Crystal record: ScAs2S4I (P4/mmm)

ScAs2S4I was modelled from ScSb2S4I (P4/mmm; itself a randomly generated crystal) by replacing Sb by As.

The geometry is from r2SCAN (VASP, 450 eV cutoff) under symmetry constraints. Values from PBEsol (GPAW) and the machine-learned potential PET-MAD-S 1.6 follow a separate relaxation.

Computing times, on virtual CPUs of a shared Intel Xeon server
Method | k-points | One run
r2SCAN (VASP) | 8×8×3 | not given
r2SCAN (GPAW) | 8×8×3 | 2.2 min on 8 CPUs
PBEsol (GPAW) | 8×8×3 | 2.4 min on 2 CPUs
r2SCAN+rVV10 (VASP) | 8×8×3 | not given
PET-MAD-S 1.6 | n/a | under 1 s on 1 CPU
One run is the wall time to compute the 8-atom cell from scratch, at fixed geometry with those k-points, plus any analysis of its bands, orbitals and charges, which differs between methods.

A machine-learned potential finds that this structure, once disturbed, distorts and gains at least 121 meV per atom. The formation energy's elemental references include the I2 molecule and the S8 molecule. The density of states is a broadened average over interpolated bands, and can be 20% or more from the value at the Fermi level itself.

Tetragonal, P4/mmm (No. 123), with a = 4.554 Å, c = 10.543 Å
S 4i (0, 1/2, 0.3513)
Sc 1d (1/2, 1/2, 1/2)
As 2g (0, 0, 0.2685)
I 1a (0, 0, 0)

Formation energy (eV/atom): r2SCAN gives −0.556, PBEsol gives −0.560, PET-MAD-S 1.6 gives −0.605
Volume per atom (Å³): r2SCAN gives 27.33, PBEsol gives 26.73, PET-MAD-S 1.6 gives 27.47
Density of states at E_F (states/eV per atom): r2SCAN gives 0.29, PBEsol gives 0.30

It has no band gap in r2SCAN, and the states at the Fermi level are mainly S p and As p.

At 0 K, PET-MAD-S 1.6 finds it unstable against strain.